Relaxed surfaces of K2Cu5Te5 (Cmcm)

Miller indices refer to the conventional cell with roughly a = 4.1 Å, b = 16.1 Å, c = 18.7 Å. A slab's termination, or an adsorbate's site, needn't be the most stable one. Unless it was free, the lattice is the bulk crystal's, which may come from another functional.

A (010) slab with Cu10Te10 beyond the crystal's formula (Cu20K4Te20), relaxed in r2SCAN+rVV10:
44
Lattice="4.0742 0 0 0 18.612 0 0 0 28.8448" pbc="T T F"
Te 0 4.653 7.95
Te 0 0.576 8.486
Te 0 8.73 8.486
Te 0 12.32 9.334
Te 0 15.598 9.334
Cu 2.037 4.653 9.463
Cu 0 2.794 9.81
Cu 0 6.512 9.81
Cu 2.037 0.857 10.038
Cu 2.037 8.449 10.038
Cu 0 10.098 10.7
Cu 0 17.82 10.7
Cu 2.037 12.062 10.981
Cu 2.037 15.856 10.981
Cu 0 13.959 11.319
Te 2.037 3.075 11.499
Te 2.037 6.231 11.499
Te 2.037 9.762 12.301
Te 2.037 18.156 12.301
Te 2.037 13.959 12.895
K 0 2.216 14.291
K 0 7.09 14.291
K 0 11.522 14.553
K 0 16.396 14.553
Te 2.037 4.653 15.95
Te 2.037 0.456 16.544
Te 2.037 8.85 16.544
Te 2.037 12.381 17.345
Te 2.037 15.537 17.345
Cu 0 4.653 17.526
Cu 2.037 2.756 17.864
Cu 2.037 6.55 17.864
Cu 0 0.792 18.145
Cu 0 8.514 18.145
Cu 2.037 10.163 18.807
Cu 2.037 17.755 18.807
Cu 0 12.1 19.035
Cu 0 15.818 19.035
Cu 2.037 13.959 19.381
Te 0 3.014 19.511
Te 0 6.292 19.511
Te 0 9.882 20.359
Te 0 18.036 20.359
Te 0 13.959 20.895

A (010) slab with Cu15Te15 beyond the crystal's formula (Cu40K10Te40), relaxed in r2SCAN+rVV10:
90
Lattice="8.1485 0 0 0 18.612 0 0 0 31.9382" pbc="T T F"
K 0 2.38 8.046
Te 2.059 4.751 9.475
Te 6.089 4.751 9.475
Te 2.035 8.818 10.043
Te 6.113 8.818 10.043
Te 2.069 0.503 10.063
Te 6.08 0.503 10.063
Te 2.036 12.322 10.925
Te 6.113 12.322 10.925
Te 2.036 15.525 10.911
Te 6.113 15.525 10.911
Cu 0 4.665 10.967
Cu 4.074 4.658 10.998
Cu 2.033 2.802 11.293
Cu 6.116 2.802 11.293
Cu 2.034 6.597 11.364
Cu 6.114 6.597 11.364
Cu 0 0.83 11.576
Cu 4.074 0.848 11.622
Cu 0 8.485 11.589
Cu 4.074 8.488 11.584
Cu 2.036 10.103 12.302
Cu 6.113 10.103 12.302
Cu 2.037 17.746 12.289
Cu 6.111 17.746 12.289
Cu 0 12.058 12.579
Cu 4.074 12.061 12.576
Cu 0 15.839 12.557
Cu 4.074 15.838 12.553
Cu 2.037 13.938 12.933
Cu 6.112 13.938 12.933
Te 0 3.076 12.984
Te 4.074 3.081 13.001
Te 0 6.235 13.012
Te 4.074 6.253 13.015
Te 0 9.753 13.886
Te 4.074 9.756 13.884
Te 4.074 18.144 13.863
Te 0 18.159 13.852
Te 0 13.957 14.497
Te 4.074 13.956 14.496
K 2.032 2.212 15.798
K 6.117 2.212 15.798
K 2.036 7.096 15.803
K 6.113 7.096 15.803
K 2.036 11.516 16.135
K 6.113 11.516 16.135
K 2.032 16.4 16.141
K 6.117 16.4 16.141
Te 0 4.655 17.441
Te 4.074 4.656 17.442
Te 0 0.453 18.086
Te 4.074 0.468 18.075
Te 0 8.859 18.052
Te 4.074 8.856 18.054
Te 0 12.377 18.926
Te 4.074 12.359 18.923
Te 4.074 15.531 18.937
Cu 2.037 4.674 19.005
Cu 6.112 4.674 19.005
Te 0 15.536 18.954
Cu 0 2.773 19.382
Cu 4.074 2.774 19.386
Cu 0 6.554 19.36
Cu 4.074 6.551 19.362
Cu 2.037 0.866 19.65
Cu 6.111 0.866 19.65
Cu 2.036 8.509 19.636
Cu 6.113 8.509 19.636
Cu 0 10.127 20.349
Cu 4.074 17.764 20.316
Cu 4.074 10.124 20.354
Cu 0 17.782 20.362
Cu 2.034 12.015 20.574
Cu 6.114 12.015 20.574
Cu 2.033 15.81 20.645
Cu 6.116 15.81 20.645
Cu 4.074 13.954 20.94
Te 2.036 3.087 21.027
Te 6.113 3.087 21.027
Te 2.036 6.29 21.014
Te 6.113 6.29 21.014
Cu 0 13.947 20.971
Te 2.035 9.794 21.895
Te 6.113 9.794 21.895
Te 2.069 18.109 21.875
Te 6.08 18.109 21.875
Te 2.059 13.861 22.463
Te 6.089 13.861 22.463
K 0 16.232 23.892

A (010) slab with Cu10Te10 beyond the crystal's formula (Cu40K12Te40), relaxed in r2SCAN+rVV10:
92
Lattice="8.1485 0 0 0 18.612 0 0 0 31.9382" pbc="T T F"
K 0 2.215 8.139
K 0 7.091 8.139
Te 2.077 4.653 9.392
Te 6.072 4.653 9.392
Te 2.078 0.403 10.081
Te 6.07 0.403 10.081
Te 2.078 8.903 10.081
Te 6.07 8.903 10.081
Cu 0 4.653 10.879
Cu 4.074 4.653 10.936
Te 2.035 12.402 10.983
Te 6.114 12.402 10.983
Te 2.035 15.516 10.983
Te 6.114 15.516 10.983
Cu 2.035 2.722 11.27
Cu 6.114 2.722 11.27
Cu 2.035 6.584 11.27
Cu 6.114 6.584 11.27
Cu 0 0.784 11.578
Cu 4.074 0.803 11.635
Cu 0 8.522 11.578
Cu 4.074 8.503 11.635
Cu 2.038 10.175 12.361
Cu 6.111 10.175 12.361
Cu 2.038 17.743 12.361
Cu 6.111 17.743 12.361
Cu 0 12.074 12.636
Cu 4.074 12.078 12.63
Cu 0 15.844 12.636
Cu 4.074 15.84 12.63
Te 0 3.082 12.917
Te 4.074 3.074 12.942
Te 0 6.224 12.917
Te 4.074 6.232 12.942
Cu 2.037 13.959 13.034
Cu 6.112 13.959 13.034
Te 0 9.74 13.898
Te 4.074 9.762 13.914
Te 0 18.178 13.898
Te 4.074 18.156 13.914
Te 0 13.959 14.585
Te 4.074 13.959 14.584
K 2.029 2.201 15.74
K 6.12 2.201 15.74
K 2.029 7.105 15.74
K 6.12 7.105 15.74
K 2.029 11.507 16.198
K 6.12 11.507 16.198
K 2.029 16.411 16.198
K 6.12 16.411 16.198
Te 0 4.653 17.353
Te 4.074 4.653 17.354
Te 0 0.434 18.04
Te 4.074 0.456 18.024
Te 4.074 8.85 18.024
Te 0 8.872 18.04
Cu 2.037 4.653 18.904
Cu 6.112 4.653 18.904
Te 0 12.388 19.021
Te 4.074 12.38 18.996
Te 0 15.53 19.021
Te 4.074 15.538 18.996
Cu 0 2.768 19.302
Cu 4.074 2.772 19.308
Cu 0 6.538 19.302
Cu 4.074 6.534 19.308
Cu 2.038 0.869 19.578
Cu 6.111 0.869 19.578
Cu 2.038 8.437 19.578
Cu 6.111 8.437 19.578
Cu 4.074 10.109 20.303
Cu 4.074 17.809 20.303
Cu 0 10.09 20.36
Cu 0 17.828 20.36
Cu 2.035 12.028 20.668
Cu 6.114 12.028 20.668
Cu 2.035 15.89 20.668
Cu 6.114 15.89 20.668
Te 2.035 3.096 20.955
Te 6.114 3.096 20.955
Te 2.035 6.21 20.955
Te 6.114 6.21 20.955
Cu 4.074 13.959 21.002
Cu 0 13.959 21.06
Te 2.078 9.709 21.858
Te 6.07 9.709 21.858
Te 2.078 18.209 21.858
Te 6.07 18.209 21.858
Te 2.077 13.959 22.547
Te 6.072 13.959 22.547
K 0 11.521 23.799
K 0 16.397 23.799

A (010) slab with Cu13Te15 beyond the crystal's formula (Cu38K10Te40), relaxed in r2SCAN+rVV10:
88
Lattice="8.1485 0 0 0 18.612 0 0 0 31.9382" pbc="T T F"
K 0 2.597 8.061
Te 2.205 4.71 9.665
Te 5.943 4.71 9.665
Te 2.055 0.567 10.067
Te 6.093 0.567 10.067
Te 2.027 8.731 10.053
Te 6.121 8.731 10.053
Te 2.039 12.272 10.9
Te 6.109 12.272 10.9
Te 2.038 15.558 10.883
Te 6.111 15.558 10.883
Cu 0 4.666 10.973
Cu 2.021 2.798 11.401
Cu 6.128 2.798 11.401
Cu 2.026 6.565 11.454
Cu 6.122 6.565 11.454
Cu 0 0.876 11.601
Cu 4.074 0.931 11.61
Cu 0 8.421 11.615
Cu 4.074 8.398 11.586
Cu 2.039 10.055 12.28
Cu 6.109 10.055 12.28
Cu 2.035 17.772 12.262
Cu 6.113 17.772 12.262
Cu 0 15.835 12.528
Cu 4.074 15.865 12.527
Cu 4.074 12.02 12.555
Cu 0 12.051 12.552
Cu 2.033 13.931 12.871
Cu 6.115 13.931 12.871
Te 4.074 3.213 13.014
Te 4.074 6.107 13.036
Te 0 3.081 13.069
Te 0 6.21 13.091
Te 0 18.143 13.846
Te 4.074 18.182 13.833
Te 4.074 9.709 13.865
Te 0 9.757 13.879
Te 4.074 13.952 14.432
Te 0 13.954 14.45
K 2.07 2.216 15.809
K 6.079 2.216 15.809
K 2.068 7.096 15.815
K 6.081 7.096 15.815
K 2.068 11.516 16.123
K 6.081 11.516 16.123
K 2.07 16.396 16.129
K 6.079 16.396 16.129
Te 0 4.658 17.488
Te 4.074 4.66 17.507
Te 4.074 0.43 18.105
Te 0 0.468 18.092
Te 0 8.855 18.059
Te 4.074 8.903 18.073
Te 0 12.402 18.848
Te 4.074 12.505 18.902
Te 4.074 15.399 18.924
Te 0 15.531 18.869
Cu 2.033 4.681 19.068
Cu 6.115 4.681 19.068
Cu 4.074 2.747 19.411
Cu 0 2.777 19.41
Cu 0 6.561 19.386
Cu 4.074 6.592 19.383
Cu 2.035 0.84 19.677
Cu 6.113 0.84 19.677
Cu 2.039 8.557 19.658
Cu 6.109 8.557 19.658
Cu 0 10.191 20.324
Cu 0 17.735 20.337
Cu 4.074 17.681 20.329
Cu 4.074 10.214 20.352
Cu 2.026 12.047 20.484
Cu 6.122 12.047 20.484
Cu 2.021 15.814 20.537
Cu 6.128 15.814 20.537
Te 2.039 6.34 21.038
Te 6.109 6.34 21.038
Cu 0 13.946 20.966
Te 2.038 3.054 21.055
Te 6.111 3.054 21.055
Te 2.027 9.88 21.885
Te 6.121 9.88 21.885
Te 2.055 18.045 21.871
Te 6.093 18.045 21.871
Te 2.205 13.902 22.273
Te 5.943 13.902 22.273
K 0 16.015 23.877

A (010) slab with Cu15Te19 beyond the crystal's formula (Cu40K10Te44), relaxed in r2SCAN+rVV10:
94
Lattice="8.1485 0 0 0 18.612 0 0 0 37.5728" pbc="T T F"
Te 0.861 4.587 8.269
Te 0.022 6.209 10.181
K 2.059 2.337 10.658
Te 4.11 4.801 12.154
Te 8.141 4.608 12.462
Te 4.104 0.485 12.841
Te 4.068 8.874 12.832
Te 8.133 0.422 12.884
Te 8.143 8.843 12.859
Te 4.07 12.341 13.748
Cu 2.195 4.785 13.766
Cu 5.983 4.788 13.807
Te 8.147 12.367 13.759
Te 0.001 15.529 13.779
Te 4.072 15.508 13.758
Cu 4.086 2.813 13.956
Cu 4.076 6.63 14.114
Cu 8.136 6.62 14.213
Cu 2.078 0.773 14.394
Cu 6.081 0.789 14.427
Cu 2.041 8.498 14.379
Cu 6.093 8.497 14.382
Cu 0.008 2.279 14.648
Cu 4.068 10.121 15.115
Cu 8.143 10.134 15.126
Cu 4.076 17.749 15.101
Cu 0.004 17.769 15.177
Cu 2.035 12.064 15.406
Cu 6.109 12.069 15.403
Cu 2.042 15.84 15.412
Cu 6.105 15.838 15.407
Te 2.135 3.123 15.745
Te 6.031 3.12 15.765
Te 2.043 6.279 15.826
Te 6.095 6.298 15.845
Cu 4.072 13.927 15.783
Cu 8.147 13.934 15.8
Te 2.036 9.738 16.691
Te 6.102 9.747 16.693
Te 2.072 18.149 16.707
Te 6.081 18.137 16.712
Te 6.104 13.947 17.349
Te 2.041 13.947 17.35
K 0.007 2.237 18.527
K 4.072 2.204 18.62
K 0.005 7.113 18.623
K 4.071 7.11 18.643
K 0.004 11.502 18.93
K 4.069 11.499 18.95
K 0.002 16.407 18.952
K 4.067 16.375 19.046
Te 2.033 4.665 20.223
Te 6.119 4.665 20.223
Te 2.002 0.463 20.866
Te 6.142 0.475 20.86
Te 2.038 8.874 20.882
Te 6.121 8.865 20.88
Te 2.032 12.333 21.747
Te 6.128 12.314 21.728
Cu 0.002 4.685 21.79
Cu 4.076 4.678 21.772
Te 1.94 15.489 21.828
Te 6.191 15.492 21.808
Cu 2.033 2.772 22.161
Cu 6.118 2.774 22.166
Cu 2.04 6.548 22.167
Cu 6.114 6.543 22.17
Cu 4.071 0.843 22.396
Cu 4.08 8.478 22.447
Cu 8.147 0.863 22.472
Cu 0.006 8.491 22.458
Cu 4.066 16.333 22.924
Cu 6.142 17.823 23.146
Cu 2.033 10.114 23.194
Cu 6.13 10.115 23.191
Cu 1.996 17.839 23.179
Cu 4.086 11.992 23.36
Cu 8.147 11.982 23.459
Cu 8.137 15.799 23.617
Te 0.002 3.104 23.815
Te 4.073 3.083 23.794
Te 4.076 6.245 23.814
Te 0.004 6.271 23.824
Cu 1.879 13.827 23.807
Cu 6.239 13.824 23.766
Te 0.006 9.738 24.741
Te 4.08 9.769 24.714
Te 8.119 18.127 24.732
Te 4.09 18.19 24.689
Te 4.082 14.004 25.11
Te 8.113 13.811 25.419
K 2.015 16.275 26.915
Te 4.052 12.403 27.392
Te 3.213 14.025 29.304

A (010) slab with Cu15Te21 beyond the crystal's formula (Cu40K10Te46), relaxed in r2SCAN+rVV10:
96
Lattice="4.0742 0 0 0 37.2239 0 0 0 37.5728" pbc="T T F"
Te 0 20.261 6.779
Te 0 22.646 7.966
Te 0 18.42 8.705
K 2.037 20.901 10.4
Te 0 4.662 12.332
Te 0 23.345 12.275
Te 0 0.595 12.849
Te 0 27.416 12.808
Te 0 8.736 12.906
Te 0 19.101 12.896
Te 0 15.511 13.739
Te 0 30.977 13.671
Te 0 34.235 13.688
Cu 2.037 4.665 13.843
Te 0 12.285 13.767
Cu 2.037 23.252 13.785
Cu 0 21.407 14.11
Cu 0 25.208 14.147
Cu 0 2.802 14.187
Cu 0 6.506 14.212
Cu 2.037 0.857 14.401
Cu 2.037 19.463 14.43
Cu 2.037 27.099 14.353
Cu 2.037 8.446 14.457
Cu 0 28.757 15.036
Cu 0 10.062 15.142
Cu 0 17.728 15.117
Cu 0 36.452 15.066
Cu 2.037 30.707 15.318
Cu 2.037 34.487 15.336
Cu 2.037 12.034 15.418
Cu 2.037 15.825 15.383
Cu 0 32.596 15.673
Cu 0 13.92 15.758
Te 2.037 21.699 15.813
Te 2.037 24.871 15.797
Te 2.037 3.073 15.875
Te 2.037 6.213 15.9
Te 2.037 28.397 16.626
Te 2.037 9.739 16.738
Te 2.037 18.142 16.682
Te 2.037 36.779 16.669
Te 2.037 32.585 17.247
Te 2.037 13.944 17.325
K 0 20.829 18.614
K 0 25.714 18.591
K 0 2.213 18.661
K 0 7.081 18.685
K 0 30.143 18.888
K 0 35.011 18.912
K 0 11.51 18.982
K 0 16.395 18.959
Te 2.037 23.28 20.248
Te 2.037 4.638 20.326
Te 2.037 27.485 20.835
Te 2.037 0.445 20.904
Te 2.037 8.827 20.947
Te 2.037 19.082 20.891
Te 2.037 31.011 21.673
Te 2.037 34.151 21.698
Te 2.037 12.352 21.776
Te 2.037 15.525 21.759
Cu 0 23.304 21.815
Cu 0 4.628 21.9
Cu 2.037 2.737 22.237
Cu 2.037 21.399 22.19
Cu 2.037 25.19 22.155
Cu 2.037 6.517 22.255
Cu 0 27.162 22.431
Cu 0 0.772 22.507
Cu 0 8.467 22.537
Cu 0 19.496 22.456
Cu 2.037 17.761 23.143
Cu 2.037 28.778 23.116
Cu 2.037 10.125 23.219
Cu 2.037 36.367 23.172
Cu 0 12.016 23.426
Cu 0 30.718 23.361
Cu 0 34.422 23.386
Cu 0 15.817 23.463
Cu 2.037 32.559 23.73
Cu 2.037 13.972 23.788
Te 0 21.713 23.834
Te 0 24.939 23.806
Te 0 2.989 23.885
Te 0 6.247 23.902
Te 0 18.123 24.677
Te 0 28.488 24.667
Te 0 36.629 24.723
Te 0 9.808 24.765
Te 0 32.562 25.241
Te 0 13.879 25.297
K 2.037 16.323 27.173
Te 0 18.804 28.868
Te 0 14.578 29.607
Te 0 16.963 30.794

A (010) slab with Cu5Te7 beyond the crystal's formula (Cu40K14Te42), relaxed in r2SCAN+rVV10:
96
Lattice="8.1485 0 0 0 18.612 0 0 0 37.5728" pbc="T T F"
Te 0.034 4.624 9.711
K 6.127 2.09 10.768
K 6.129 7.045 10.946
K 2.018 7.069 10.936
Te 4.043 4.564 12.064
Te 0.011 4.55 12.519
Te 0.038 0.313 12.899
Te 4.04 0.35 12.879
Te 4.075 8.957 12.881
Te 8.145 8.981 12.894
Cu 5.906 4.675 13.722
Cu 2.23 4.655 13.764
Te 4.074 12.442 13.801
Te 8.147 12.451 13.809
Te 4.076 15.519 13.817
Te 8.146 15.521 13.827
Cu 4.073 2.66 14.047
Cu 4.073 6.6 14.015
Cu 8.142 6.723 14.156
Cu 0.005 2.462 14.295
Cu 6.1 0.741 14.393
Cu 2.053 0.764 14.446
Cu 2.042 8.54 14.409
Cu 6.103 8.534 14.414
Cu 4.074 10.232 15.194
Cu 8.146 10.247 15.217
Cu 0.001 17.735 15.232
Cu 4.075 17.742 15.193
Cu 2.039 12.083 15.452
Cu 6.107 12.08 15.453
Cu 2.041 15.841 15.475
Cu 6.107 15.844 15.481
Te 2.073 3.06 15.747
Te 6.077 3.061 15.715
Te 6.092 6.246 15.719
Te 2.052 6.263 15.723
Cu 4.074 13.965 15.876
Cu 8.147 13.967 15.889
Te 2.043 9.754 16.721
Te 6.103 9.751 16.723
Te 6.097 18.171 16.745
Te 2.053 18.152 16.758
Te 2.041 13.953 17.426
Te 6.106 13.954 17.428
K 8.141 2.215 18.524
K 8.147 7.105 18.537
K 4.082 2.204 18.574
K 4.075 7.108 18.565
K 4.075 11.507 19.036
K 8.148 11.504 19.008
K 4.081 16.397 19.049
K 8.14 16.407 18.999
Te 2.034 4.659 20.146
Te 6.117 4.658 20.145
Te 6.125 0.441 20.828
Te 2.021 0.46 20.814
Te 6.12 8.861 20.849
Te 2.031 8.858 20.852
Cu 0 4.647 21.697
Cu 4.076 4.645 21.684
Te 2.001 15.552 21.826
Te 2.022 12.349 21.85
Te 6.13 12.366 21.854
Te 6.145 15.551 21.858
Cu 2.033 2.771 22.098
Cu 6.116 2.768 22.092
Cu 2.035 6.529 22.121
Cu 6.116 6.532 22.12
Cu 4.073 0.877 22.341
Cu 8.147 0.87 22.38
Cu 0 8.38 22.379
Cu 4.077 8.365 22.356
Cu 2.021 17.848 23.127
Cu 2.032 10.072 23.164
Cu 6.119 10.078 23.159
Cu 6.123 17.871 23.18
Cu 4.069 16.15 23.278
Cu 4.081 11.889 23.417
Cu 0.001 15.952 23.526
Cu 0.001 12.012 23.558
Te 4.077 3.091 23.746
Te 8.147 3.093 23.756
Te 0.001 6.17 23.772
Te 4.076 6.161 23.764
Cu 1.844 13.957 23.809
Cu 6.317 13.937 23.851
Te 4.078 9.631 24.679
Te -0.001 9.655 24.692
Te 0.034 18.262 24.694
Te 4.037 18.299 24.674
Te 4.063 14.062 25.054
Te 0.031 14.048 25.509
K 2.056 11.543 26.637
K 6.094 11.567 26.627
K 6.095 16.522 26.805
Te 4.04 13.988 27.862

A (010) slab with Cu10Te14 beyond the crystal's formula (Cu40K12Te44), relaxed in r2SCAN+rVV10:
96
Lattice="8.1485 0 0 0 18.612 0 0 0 37.5728" pbc="T T F"
Te 0 5.595 8.369
Te 0 3.454 10.016
K 2.013 6.876 10.821
K 6.136 6.876 10.821
Te 4.074 4.416 12.135
Te 0 4.6 12.56
Te 0 0.426 12.841
Te 4.074 0.379 12.838
Te 4.074 8.846 12.843
Te 0 8.921 12.893
Cu 2.232 4.532 13.81
Cu 5.916 4.532 13.81
Te 0 12.433 13.774
Te 4.074 12.439 13.754
Te 0 15.56 13.766
Te 4.074 15.579 13.756
Cu 4.074 6.489 13.941
Cu 4.074 2.612 14.139
Cu 0 2.58 14.258
Cu 2.044 0.778 14.377
Cu 6.104 0.778 14.377
Cu 2.071 8.51 14.411
Cu 6.077 8.51 14.411
Cu 0 6.982 14.582
Cu 4.074 10.211 15.115
Cu 0 17.792 15.135
Cu 4.074 17.787 15.143
Cu 0 10.215 15.192
Cu 2.043 12.084 15.404
Cu 6.106 12.084 15.404
Cu 2.038 15.851 15.416
Cu 6.111 15.851 15.416
Te 2.055 2.993 15.831
Te 6.093 2.993 15.831
Te 2.122 6.191 15.75
Te 6.027 6.191 15.75
Cu 0 13.997 15.817
Cu 4.074 13.994 15.797
Te 2.067 9.773 16.698
Te 6.081 9.773 16.698
Te 2.038 18.169 16.708
Te 6.11 18.169 16.708
Te 2.044 13.967 17.36
Te 6.105 13.967 17.36
K 0 7.077 18.527
K 0 2.197 18.615
K 4.074 2.201 18.642
K 4.074 7.105 18.623
K 0 11.507 18.949
K 0 16.411 18.931
K 4.074 11.535 19.046
K 4.074 16.415 18.957
Te 2.03 4.645 20.212
Te 6.118 4.645 20.212
Te 2.036 0.443 20.865
Te 6.113 0.443 20.865
Te 2.007 8.839 20.875
Te 6.142 8.839 20.875
Te 2.019 15.619 21.742
Te 6.13 15.619 21.742
Cu 0 4.618 21.776
Cu 4.074 4.615 21.756
Te 1.952 12.421 21.822
Te 6.196 12.421 21.822
Cu 2.036 2.761 22.157
Cu 6.112 2.761 22.157
Cu 2.032 6.528 22.169
Cu 6.117 6.528 22.169
Cu 0 0.825 22.429
Cu 4.074 0.82 22.438
Cu 4.074 8.397 22.381
Cu 0 8.401 22.458
Cu 4.074 11.63 22.991
Cu 2.003 10.102 23.162
Cu 6.145 10.102 23.162
Cu 2.03 17.834 23.196
Cu 6.119 17.834 23.196
Cu 4.074 16.032 23.315
Cu 0 16 23.434
Cu 0 12.123 23.632
Te 0 3.033 23.816
Te 4.074 3.052 23.807
Te 0 6.173 23.819
Te 4.074 6.179 23.799
Cu 1.842 14.08 23.763
Cu 6.306 14.08 23.763
Te 4.074 9.69 24.68
Te 0 9.766 24.73
Te 0 18.232 24.735
Te 4.074 18.186 24.732
Te 4.074 14.012 25.013
Te 0 14.196 25.438
K 2.061 11.736 26.751
K 6.087 11.736 26.751
Te 4.074 15.158 27.557
Te 4.074 13.016 29.204

A (010) slab with Cu5Te9 beyond the crystal's formula (Cu40K14Te44), relaxed in r2SCAN+rVV10:
98
Lattice="8.1485 0 0 0 18.612 0 0 0 37.5728" pbc="T T F"
Te 7.951 5.837 8.29
Te 0.589 3.768 9.859
K 5.883 2.028 10.664
K 1.984 7.031 10.725
K 6.122 7.006 10.91
Te 3.984 4.536 12.102
Te 8.123 4.655 12.516
Te 3.986 0.333 12.887
Te 8.14 0.399 12.854
Te 4.078 8.901 12.871
Te 0.035 8.968 12.909
Cu 5.858 4.522 13.743
Cu 2.15 4.586 13.805
Te 4.073 12.428 13.793
Te 8.143 12.428 13.807
Te 4.058 15.51 13.788
Te 8.132 15.512 13.792
Cu 4.081 6.549 13.982
Cu 4.034 2.631 14.095
Cu 8.141 2.601 14.206
Cu 1.99 0.8 14.426
Cu 6.069 0.762 14.362
Cu 0.062 6.894 14.435
Cu 2.083 8.521 14.441
Cu 6.111 8.531 14.411
Cu 0.01 10.22 15.229
Cu 4.079 10.207 15.171
Cu 4.044 17.714 15.19
Cu 8.119 17.745 15.155
Cu 2.038 12.079 15.446
Cu 6.104 12.073 15.45
Cu 2.021 15.841 15.443
Cu 6.095 15.844 15.442
Te 6.093 6.179 15.682
Te 2.047 3.027 15.813
Te 6.079 3 15.771
Te 2.146 6.213 15.772
Cu 4.063 13.967 15.855
Cu 8.138 13.98 15.863
Te 6.096 9.748 16.723
Te 2.065 9.769 16.737
Te 2.005 18.162 16.72
Te 6.087 18.18 16.705
Te 2.03 13.962 17.404
Te 6.097 13.965 17.405
K 0.001 7.085 18.512
K 0.002 2.196 18.592
K 4.088 2.199 18.611
K 4.104 7.107 18.591
K 8.119 11.505 18.982
K 4.072 16.416 18.981
K 8.135 16.413 18.962
K 4.073 11.527 19.061
Te 6.125 4.647 20.168
Te 2.045 4.65 20.168
Te 2.009 8.843 20.836
Te 6.127 8.864 20.85
Te 2.069 0.45 20.853
Te 6.136 0.432 20.868
Cu 0.011 4.645 21.718
Cu 4.085 4.632 21.71
Te 1.929 12.399 21.801
Te 2.028 15.585 21.76
Te 6.143 15.612 21.802
Te 6.13 12.433 21.891
Cu 2.053 2.771 22.13
Cu 6.128 2.768 22.13
Cu 2.037 6.533 22.127
Cu 6.118 6.539 22.123
Cu 4.064 8.392 22.344
Cu 0.03 0.898 22.383
Cu 4.104 0.867 22.418
Cu 8.144 8.405 22.401
Cu 1.991 10.091 23.131
Cu 4.012 11.718 23.138
Cu 2.084 17.812 23.147
Cu 6.112 10.081 23.162
Cu 6.154 17.85 23.211
Cu 4.082 16.011 23.367
Cu 0.04 15.981 23.478
Cu 8.141 12.063 23.591
Te 0.016 3.102 23.785
Te 4.091 3.1 23.781
Te 0.002 6.184 23.78
Te 4.079 6.184 23.766
Cu 1.924 14.026 23.768
Cu 6.365 14.09 23.83
Te 4.04 9.644 24.664
Te 8.145 9.711 24.702
Te 4.083 18.213 24.718
Te 0.088 18.279 24.686
Te 4.1 13.957 25.057
Te 0.091 14.076 25.471
K 6.1 11.606 26.663
K 2.09 11.581 26.847
K 6.34 16.584 26.909
Te 3.486 14.844 27.714
Te 4.272 12.775 29.283

A (010) slab with Cu10Te14 beyond the crystal's formula (Cu40K12Te44), relaxed in r2SCAN+rVV10:
96
Lattice="4.0742 0 0 0 37.2239 0 0 0 37.5728" pbc="T T F"
Te 0 24.41 7.804
Te 0 21.782 7.86
K 2.037 25.502 10.542
K 2.037 20.836 10.647
Te 0 23.206 12.231
Te 0 4.733 12.41
Te 0 27.471 12.687
Te 0 0.654 12.854
Te 0 18.998 12.904
Te 0 8.75 13.058
Te 0 31.132 13.528
Te 0 34.34 13.629
Cu 2.037 23.239 13.743
Te 0 15.405 13.812
Cu 2.037 4.695 13.917
Te 0 12.214 13.908
Cu 0 25.216 14.004
Cu 0 21.302 14.126
Cu 0 2.84 14.234
Cu 2.037 27.093 14.216
Cu 0 6.513 14.349
Cu 2.037 0.896 14.408
Cu 2.037 19.443 14.424
Cu 2.037 8.439 14.607
Cu 0 28.912 14.889
Cu 0 17.639 15.148
Cu 0 36.517 15.073
Cu 2.037 30.766 15.16
Cu 0 10.017 15.327
Cu 2.037 34.551 15.287
Cu 2.037 15.777 15.446
Cu 2.037 11.995 15.57
Cu 0 32.666 15.587
Te 2.037 24.912 15.674
Te 2.037 21.695 15.774
Te 2.037 3.08 15.933
Cu 0 13.879 15.879
Te 2.037 6.184 16.027
Te 2.037 28.444 16.439
Te 2.037 18.129 16.682
Te 2.037 36.806 16.675
Te 2.037 9.707 16.915
Te 2.037 32.602 17.151
Te 2.037 13.941 17.441
K 0 25.693 18.473
K 0 20.795 18.567
K 0 2.237 18.713
K 0 7.088 18.816
K 0 30.136 18.757
K 0 34.987 18.86
K 0 16.429 19.006
K 0 11.531 19.1
Te 2.037 23.283 20.132
Te 2.037 4.622 20.422
Te 2.037 27.517 20.658
Te 2.037 0.418 20.897
Te 2.037 19.095 20.891
Te 2.037 8.78 21.134
Te 2.037 31.04 21.545
Te 2.037 34.144 21.64
Cu 0 23.345 21.694
Te 2.037 15.529 21.799
Te 2.037 12.312 21.899
Cu 0 4.558 21.985
Cu 2.037 25.229 22.003
Cu 2.037 21.446 22.127
Cu 0 27.207 22.246
Cu 2.037 2.673 22.285
Cu 2.037 6.458 22.413
Cu 0 19.585 22.425
Cu 0 0.707 22.5
Cu 0 8.312 22.684
Cu 2.037 28.785 22.965
Cu 2.037 17.781 23.149
Cu 0 30.711 23.224
Cu 2.037 36.328 23.165
Cu 0 34.384 23.339
Cu 2.037 10.131 23.357
Cu 0 15.922 23.447
Cu 0 12.008 23.568
Te 0 25.009 23.665
Cu 2.037 32.529 23.656
Cu 2.037 13.985 23.829
Te 0 21.819 23.761
Te 0 2.884 23.944
Te 0 6.092 24.045
Te 0 28.474 24.515
Te 0 18.226 24.669
Te 0 36.57 24.719
Te 0 9.753 24.885
Te 0 32.491 25.163
Te 0 14.018 25.342
K 2.037 16.388 26.926
K 2.037 11.722 27.031
Te 0 15.442 29.713
Te 0 12.814 29.769
